Relaxed structures: Fd-3m YPt2(111) on P3121 AlPO4(0001)

3 cells of YPt2(111) on 4 of AlPO4(0001), with [1-21] along [11-20]; the film is strained by +4.7% and +4.7% in the plane and −2.8% along its normal. The learned potential PET-MAD placed the film on the substrate, for up to three pairs of terminations. DFT then relaxed up to 6 Å on each side of the interface, with the rest of the substrate held and the rest of the film rigid, and the same atoms of each slab alone.

The interface (24 Al, 96 O, 24 P, 36 Pt and 18 Y atoms), relaxed in r2SCAN+rVV10:
198
Lattice="-9.7838 0 0 4.8919 -8.473 0 0 0 48" pbc="T T F"
O -2.361 -8.274 6.959
O -4.807 -4.038 6.959
O 2.926 -8.211 7.217
O 0.48 -3.975 7.217
Al 4.187 -7.574 8.301
O -5.957 -5.863 8.341
O -1.262 -5.642 8.312
P -5.176 -4.503 8.282
Al 1.741 -3.338 8.301
O -8.403 -1.627 8.341
O -3.708 -1.406 8.312
P -7.622 -0.267 8.282
P -0.474 -4.415 8.372
P -2.92 -0.179 8.372
O -3.867 -7.634 8.911
O 1.276 -7.395 8.918
O -6.313 -3.398 8.911
O -1.17 -3.158 8.918
O -4.122 -4.649 9.406
O 0.852 -4.548 9.45
O -6.567 -0.412 9.406
O -1.594 -0.312 9.45
Al -3.585 -6.176 10.093
Al 1.243 -6.166 10.137
Al -6.031 -1.939 10.093
Al -1.204 -1.93 10.137
O -2.103 -5.99 10.926
O 2.772 -5.958 10.934
O -4.549 -1.753 10.926
O 0.326 -1.721 10.934
O -4.697 -6.685 11.366
O 0.216 -6.67 11.438
O -7.143 -2.449 11.366
O -2.23 -2.434 11.438
P -1.178 -6.508 12.018
P 3.709 -6.5 12.006
P -3.624 -2.271 12.018
P 1.263 -2.264 12.006
O -1.656 -7.855 12.54
O 3.236 -7.855 12.54
O -4.102 -3.619 12.54
O 0.79 -3.619 12.54
O -6.046 -5.511 13.174
O -1.154 -5.511 13.174
O -8.492 -1.275 13.174
O -3.6 -1.275 13.174
Al -5.081 -4.237 13.843
Al -0.189 -4.237 13.843
Al -7.526 0 13.843
Al -2.635 0 13.843
O -3.6 -7.198 14.512
O 1.292 -7.198 14.512
O -6.046 -2.962 14.512
O -1.154 -2.962 14.512
O -4.102 -4.854 15.145
O 0.79 -4.854 15.145
O -6.548 -0.618 15.145
O -1.656 -0.618 15.145
P -3.573 -6.189 15.657
P 1.319 -6.189 15.657
P -6.019 -1.952 15.657
P -1.127 -1.952 15.657
O -2.153 -5.979 16.168
O 2.739 -5.979 16.168
O -4.599 -1.743 16.168
O 0.293 -1.743 16.168
O -4.434 -6.717 16.802
O 0.458 -6.717 16.802
O -6.88 -2.48 16.802
O -1.988 -2.48 16.802
Al -1.129 -6.518 17.471
Al 3.763 -6.518 17.471
Al -3.575 -2.282 17.471
Al 1.317 -2.282 17.471
O -1.75 -7.992 18.14
O 3.142 -7.992 18.14
O -4.196 -3.755 18.14
O 0.696 -3.755 18.14
O -5.975 -5.362 18.773
O -1.083 -5.362 18.773
O -8.421 -1.125 18.773
O -3.529 -1.125 18.773
P -5.083 -4.237 19.284
P -0.191 -4.237 19.284
P -7.529 0 19.284
P -2.638 0 19.284
O -3.529 -7.348 19.796
O 1.363 -7.348 19.796
O -5.975 -3.111 19.796
O -1.083 -3.111 19.796
O -4.196 -4.718 20.429
O 0.696 -4.718 20.429
O -6.642 -0.481 20.429
O -1.75 -0.481 20.429
Al -3.575 -6.191 21.098
Al 1.317 -6.191 21.098
Al -6.021 -1.955 21.098
Al -1.129 -1.955 21.098
O -1.988 -5.993 21.767
O 2.904 -5.993 21.767
O -4.434 -1.756 21.767
O 0.458 -1.756 21.767
O -4.599 -6.73 22.401
O 0.293 -6.73 22.401
O -7.045 -2.494 22.401
O -2.153 -2.494 22.401
P -1.127 -6.495 22.937
P 3.761 -6.517 22.911
P -3.567 -2.27 22.917
P -8.452 -2.244 22.926
O 3.203 -7.835 23.441
O -4.041 -3.637 23.421
O 0.819 -3.576 23.469
O -1.624 -7.804 23.563
O -6.055 -5.494 24.048
O -1.177 -5.419 24.018
O -3.634 -1.241 24.047
O -8.435 -1.207 24.051
Al 2.12 -8.352 24.709
Al -5.069 -4.23 24.677
Al -0.293 -4.103 24.695
Al -2.61 -8.465 24.875
O -5.893 -2.806 25.231
O -1.25 -2.735 25.18
O 1.098 -7.081 25.357
O -3.59 -7.155 25.488
O 0.555 -4.718 26.103
O -1.855 -0.473 26.061
O -4.373 -4.843 26.166
O -6.596 -0.686 26.289
P -1.127 -1.774 26.378
P 1.12 -6.087 26.536
P -3.609 -6.137 26.635
P -6.022 -2.102 26.573
O 0.319 -1.544 26.772
O -2.172 -5.703 26.935
O 2.511 -5.906 27.077
O -4.645 -1.85 27.283
O -6.897 -2.946 27.502
O 0.15 -6.624 27.631
O -1.803 -2.479 27.58
O -4.357 -6.607 27.857
Al -1.341 -5.576 28.508
Y -5.841 -5.062 28.458
Al -3.252 -2.563 28.608
Y 0.894 -2.524 28.672
Y -5.067 -0.047 28.811
Pt -2.611 -4.227 30.289
Pt -2.771 -0.824 30.342
Pt 0.068 -4.897 30.369
Pt -1.955 -6.979 30.454
Pt -4.942 -2.63 30.47
Pt -0.111 -0.178 30.507
Pt 2.811 -6.727 30.559
Pt -7.239 -1.203 30.595
Pt -7.236 -3.933 30.692
Y -4.77 -5.39 31.877
Y -0.153 -2.554 31.966
Y 0.08 -8.237 32.127
Pt -3.284 -8.071 32.502
Pt 1.484 -5.504 32.526
Pt -3.135 -2.585 32.482
Y -1.595 -5.434 33.035
Y 3.369 -8.16 33.072
Y -6.561 -2.594 33.152
Pt -1.642 -8.217 34.665
Pt -4.09 -6.808 34.669
Pt 0.805 -6.808 34.665
Pt -6.534 -5.393 34.665
Pt -4.087 -3.984 34.665
Pt 0.802 -3.983 34.669
Pt -1.642 -2.568 34.665
Pt -8.979 -1.159 34.665
Pt -4.09 -1.159 34.669
Y 3.249 -8.224 36.326
Y -1.643 -5.399 36.326
Y -6.535 -2.575 36.326
Pt -0.019 -8.219 36.795
Pt -4.911 -5.394 36.795
Pt -0.019 -2.57 36.795
Y -3.272 -8.226 37.199
Y 1.619 -5.402 37.199
Y -3.272 -2.577 37.199
Pt 1.634 -8.471 38.887
Pt -0.642 -6.675 38.877
Pt 3.824 -6.706 38.868
Pt -3.258 -5.646 38.887
Pt -5.534 -3.851 38.877
Pt -1.067 -3.881 38.868
Pt -8.149 -2.822 38.887
Pt -5.959 -1.057 38.868
Pt -0.642 -1.026 38.877
Y -3.359 -8.227 40.442
Y 1.533 -5.403 40.442
Y -3.359 -2.578 40.442
Pt 3.302 -8.198 41.045
Pt -1.59 -5.374 41.045
Pt -6.482 -2.55 41.045

The strained slab of Fd-3m YPt2(111) alone (36 Pt and 18 Y atoms), relaxed in r2SCAN+rVV10:
54
Lattice="-9.7838 0 0 4.8919 -8.473 0 0 0 25.6" pbc="T T F"
Y -5.162 -4.965 6.771
Y 0.509 -2.592 6.774
Y -5.153 -0.209 6.765
Pt -1.946 -6.953 8.245
Pt -2.817 -0.799 8.248
Pt 2.932 -6.692 8.258
Pt -0.138 -4.922 8.261
Pt -2.816 -4.367 8.25
Pt -7.313 -3.945 8.275
Pt -4.945 -2.587 8.297
Pt -7.316 -1.218 8.291
Pt -0.139 -0.261 8.258
Y 0.048 -8.144 9.931
Y -4.853 -5.488 9.935
Y -0.076 -2.588 9.939
Pt -3.295 -8.14 10.279
Pt 1.598 -5.465 10.281
Pt -3.151 -2.578 10.276
Y 3.263 -8.243 10.831
Y -1.64 -5.404 10.83
Y -6.515 -2.577 10.851
Pt -1.622 -8.224 12.456
Pt -4.07 -6.815 12.46
Pt 0.825 -6.816 12.456
Pt -6.514 -5.4 12.456
Pt -4.067 -3.991 12.456
Pt 0.822 -3.991 12.46
Pt -1.622 -2.576 12.456
Pt -8.959 -1.167 12.456
Pt -4.07 -1.166 12.46
Y 3.269 -8.231 14.117
Y -1.623 -5.407 14.117
Y -6.515 -2.583 14.117
Pt 0.001 -8.226 14.586
Pt -4.891 -5.402 14.586
Pt 0.001 -2.577 14.586
Y -3.253 -8.233 14.99
Y 1.639 -5.409 14.99
Y -3.253 -2.585 14.99
Pt -0.622 -6.682 16.667
Pt 3.844 -6.713 16.659
Pt -3.238 -5.654 16.677
Pt -5.514 -3.858 16.667
Pt -1.048 -3.889 16.659
Pt -8.13 -2.829 16.677
Pt -5.939 -1.065 16.659
Pt -0.622 -1.034 16.667
Pt -3.238 -0.005 16.677
Y -3.339 -8.235 18.233
Y 1.553 -5.41 18.233
Y -3.339 -2.586 18.233
Pt 3.322 -8.206 18.836
Pt -1.57 -5.381 18.836
Pt -6.462 -2.557 18.836

The interface (24 Al, 96 O, 24 P, 36 Pt and 18 Y atoms), relaxed in r2SCAN+rVV10:
198
Lattice="-9.7838 0 0 4.8919 -8.473 0 0 0 48" pbc="T T F"
O -2.361 -8.274 7.326
O -4.807 -4.038 7.326
O 2.926 -8.211 7.584
O 0.48 -3.975 7.584
P -5.176 -4.503 8.649
P -7.622 -0.267 8.649
Al 4.187 -7.574 8.668
O -5.957 -5.863 8.708
O -1.262 -5.642 8.678
P -0.474 -4.415 8.739
Al 1.741 -3.338 8.668
O -8.403 -1.627 8.708
O -3.708 -1.406 8.678
P -2.92 -0.179 8.739
O -3.867 -7.634 9.277
O 1.276 -7.395 9.285
O -6.313 -3.398 9.277
O -1.17 -3.158 9.285
O -4.122 -4.649 9.773
O 0.852 -4.548 9.817
O -6.567 -0.412 9.773
O -1.594 -0.312 9.817
Al -3.585 -6.176 10.459
Al 1.243 -6.166 10.504
Al -6.031 -1.939 10.459
Al -1.204 -1.93 10.504
O -2.103 -5.99 11.292
O 2.772 -5.958 11.3
O -4.549 -1.753 11.292
O 0.326 -1.721 11.3
O -4.697 -6.685 11.733
O -7.143 -2.449 11.733
O 0.216 -6.67 11.805
O -2.23 -2.434 11.805
P -1.178 -6.508 12.385
P 3.709 -6.5 12.372
P -3.624 -2.271 12.385
P 1.263 -2.264 12.372
O -1.656 -7.855 12.907
O 3.236 -7.855 12.907
O -4.102 -3.619 12.907
O 0.79 -3.619 12.907
O -6.046 -5.511 13.54
O -1.154 -5.511 13.54
O -8.492 -1.275 13.54
O -3.6 -1.275 13.54
Al -5.081 -4.237 14.209
Al -0.189 -4.237 14.209
Al -7.526 0 14.209
Al -2.635 0 14.209
O -3.6 -7.198 14.879
O 1.292 -7.198 14.879
O -6.046 -2.962 14.879
O -1.154 -2.962 14.879
O -4.102 -4.854 15.512
O 0.79 -4.854 15.512
O -6.548 -0.618 15.512
O -1.656 -0.618 15.512
P -3.573 -6.189 16.023
P 1.319 -6.189 16.023
P -6.019 -1.952 16.023
P -1.127 -1.952 16.023
O -2.153 -5.979 16.535
O 2.739 -5.979 16.535
O -4.599 -1.743 16.535
O 0.293 -1.743 16.535
O -4.434 -6.717 17.168
O 0.458 -6.717 17.168
O -6.88 -2.48 17.168
O -1.988 -2.48 17.168
Al -1.129 -6.518 17.837
Al 3.763 -6.518 17.837
Al -3.575 -2.282 17.837
Al 1.317 -2.282 17.837
O -1.75 -7.992 18.506
O 3.142 -7.992 18.506
O -4.196 -3.755 18.506
O 0.696 -3.755 18.506
O -5.975 -5.362 19.14
O -1.083 -5.362 19.14
O -8.421 -1.125 19.14
O -3.529 -1.125 19.14
P -5.083 -4.237 19.651
P -0.191 -4.237 19.651
P -7.529 0 19.651
P -2.638 0 19.651
O -3.529 -7.348 20.162
O 1.363 -7.348 20.162
O -5.975 -3.111 20.162
O -1.083 -3.111 20.162
O -4.196 -4.718 20.796
O 0.696 -4.718 20.796
O -6.642 -0.481 20.796
O -1.75 -0.481 20.796
Al -3.575 -6.191 21.465
Al 1.317 -6.191 21.465
Al -6.021 -1.955 21.465
Al -1.129 -1.955 21.465
O -1.988 -5.993 22.134
O 2.904 -5.993 22.134
O -4.434 -1.756 22.134
O 0.458 -1.756 22.134
O -4.599 -6.73 22.767
O 0.293 -6.73 22.767
O -7.045 -2.494 22.767
O -2.153 -2.494 22.767
P -1.132 -6.548 23.262
P 3.76 -6.526 23.294
P 1.31 -2.285 23.287
P -3.553 -2.21 23.311
O -1.756 -7.872 23.695
O 0.805 -3.627 23.816
O 3.31 -7.87 23.871
O -4.115 -3.519 23.879
O -6.111 -5.438 24.365
O -8.577 -1.255 24.416
O -3.483 -1.177 24.448
O -1.086 -5.609 24.458
Al -2.899 -8.272 24.947
Al -5.334 -4.043 24.991
Al -0.029 -4.408 25.134
Al -2.294 -0.176 25.31
O -4.069 -7.058 25.485
O -6.329 -2.726 25.535
O -1.165 -3.403 25.926
O 2.236 -7.208 26.213
O -6.714 -0.302 26.241
O 1.137 -4.957 26.361
O -4.573 -4.701 26.488
O -1.607 -1.141 26.64
P -6.443 -1.736 26.724
P -3.983 -6.183 26.757
P 1.294 -6.367 27.039
O -2.497 -5.969 27.003
O -0.058 -7.043 27.05
P -1.481 -2.579 27.17
O -5.08 -1.8 27.45
O -7.608 -2.107 27.6
O -2.781 -3.102 27.821
O -4.755 -6.765 27.894
Al -1.463 -6.896 28.12
Al -4.518 -3.453 28.109
O -0.449 -2.834 28.282
O 1.806 -6.043 28.448
Y 1.655 -3.807 28.796
Y -4.619 -6.376 30.112
Pt -5.595 -3.772 30.184
Y -1.775 -3.618 30.188
Y -4.783 -1.061 30.164
Pt -2.022 -0.615 30.304
Pt -1.647 -6.833 30.362
Y 1.454 -6.583 30.794
Y -8.193 -0.892 31.064
Pt 1.509 -3.779 31.576
Pt 4.222 -8.048 32.414
Pt -0.801 -5.196 32.418
Pt -0.626 -7.988 32.541
Pt -6.037 -5.258 32.475
Pt -6.059 -2.341 32.475
Pt -0.724 -2.325 32.451
Pt -3.157 -6.701 32.614
Pt -3.146 -0.943 32.667
Y -3.294 -3.816 33.728
Y 1.64 -6.631 34.161
Y -8.157 -0.985 34.257
Pt 0.216 -3.841 34.501
Pt -4.933 -6.572 34.587
Pt -4.947 -1.078 34.608
Y -1.625 -6.639 35.039
Y -6.517 -3.815 35.039
Y -1.625 -0.99 35.039
Pt -4.069 -8.051 36.701
Pt 0.827 -8.051 36.696
Pt 3.271 -6.636 36.696
Pt -4.065 -5.226 36.696
Pt 0.823 -5.227 36.701
Pt -1.621 -3.811 36.696
Pt -4.069 -2.402 36.701
Pt 0.827 -2.402 36.696
Pt -6.513 -0.987 36.696
Y -1.616 -6.638 38.365
Y -6.508 -3.814 38.365
Y -1.616 -0.99 38.365
Pt 1.641 -6.644 38.785
Pt -3.251 -3.82 38.785
Pt -8.143 -0.996 38.785
Y -4.878 -6.638 39.828
Y 0.014 -3.813 39.828
Y -4.878 -0.989 39.828
Pt 2.484 -8.098 40.807
Pt -2.408 -7.999 40.802
Pt -0.046 -6.637 40.8
Pt -2.408 -5.274 40.807
Pt 2.484 -5.175 40.802
Pt -4.938 -3.812 40.8
Pt -7.299 -2.449 40.807
Pt -2.408 -2.35 40.802
Pt -0.046 -0.988 40.8

The strained slab of Fd-3m YPt2(111) alone (36 Pt and 18 Y atoms), relaxed in r2SCAN+rVV10:
54
Lattice="-9.7838 0 0 4.8919 -8.473 0 0 0 24" pbc="T T F"
Y -6.588 -3.873 6.624
Y -4.339 -6.594 6.711
Y -4.333 -1.181 6.741
Y -1.205 -3.865 6.838
Pt -1.426 -6.962 6.962
Pt -1.451 -0.784 6.967
Pt -3.963 -3.895 7.311
Y 1.61 -6.702 7.723
Y -8.131 -1.039 7.745
Pt 1.57 -3.88 8.805
Pt -5.817 -5.359 9.017
Pt -5.817 -2.41 9.027
Pt -0.631 -8.116 9.228
Pt 4.285 -8.116 9.221
Pt -3.073 -6.796 9.207
Pt -0.712 -5.351 9.205
Pt -0.713 -2.396 9.207
Pt -3.062 -0.915 9.231
Y -3.204 -3.874 10.28
Y 1.788 -6.692 10.909
Y -7.987 -1.069 10.917
Pt -4.752 -6.589 11.271
Pt 0.223 -3.89 11.256
Pt -4.765 -1.161 11.273
Y -1.477 -6.7 11.721
Y -6.369 -3.876 11.721
Y -1.477 -1.051 11.721
Pt -3.921 -8.112 13.383
Pt 0.974 -8.112 13.378
Pt 3.418 -6.697 13.378
Pt -3.918 -5.287 13.378
Pt 0.971 -5.288 13.383
Pt -1.474 -3.873 13.378
Pt -3.921 -2.463 13.383
Pt 0.974 -2.463 13.378
Pt -6.366 -1.048 13.378
Y -1.469 -6.699 15.047
Y -6.361 -3.875 15.047
Y -1.469 -1.051 15.047
Pt 1.788 -6.705 15.466
Pt -3.104 -3.881 15.466
Pt -7.995 -1.057 15.466
Y -4.73 -6.699 16.509
Y 0.162 -3.874 16.509
Y -4.73 -1.05 16.509
Pt 2.632 -8.159 17.489
Pt -2.26 -8.06 17.483
Pt 0.101 -6.698 17.482
Pt -2.26 -5.335 17.489
Pt 2.631 -5.236 17.483
Pt -4.791 -3.873 17.482
Pt -7.152 -2.51 17.489
Pt -2.26 -2.411 17.483
Pt 0.101 -1.049 17.482
